Crystal record: Sc3Si2Cl (P-3m1)

This crystal was derived from Sc3C2Cl (P-3m1; itself a randomly generated crystal) by replacing C by Si.

Method
PBEsol: plane-wave DFT (GPAW), gave the structure
PET-OMAD-S: machine-learned potential, relaxed for itself

Computing times, on virtual CPUs of a shared server
Method | k-points | One run
PBEsol (GPAW) | 11×11×4 | 13 min on 2 CPUs
rSCAN (VASP) | 11×11×4 | not given
PET-OMAD-S | n/a | under 1 s on 1 CPU
One run is the wall time to compute the 6-atom cell from scratch, at fixed geometry with those k-points, plus any analysis of its bands, orbitals and charges, which differs between methods.

The density of states is a broadened average over interpolated bands, and can be 20% or more from the value at the Fermi level itself.

Structure
The crystal is trigonal, P-3m1 (No. 164), with a = 3.788 Å, c = 9.525 Å. Its sites are Si 2d (1/3, 2/3, 0.335); Cl 1a (0, 0, 0); Sc 1b (0, 0, 1/2), 2d (2/3, 1/3, 0.186).

Properties
Property | PBEsol | PET-OMAD-S
Formation energy (eV/atom) | −0.903 | −0.906
Volume per atom (Å³) | 19.72 | 19.67
Bulk modulus (GPa) | n/a | 61
Density of states at E_F (states/eV per atom) | 0.36 | n/a
Highest phonon at Γ (cm⁻¹) | 366 | 360

It has no band gap in PBEsol, and the states at the Fermi level are mainly Sc d and Si p.

Stability
At 0 K, PBEsol finds no imaginary vibration at the zone centre.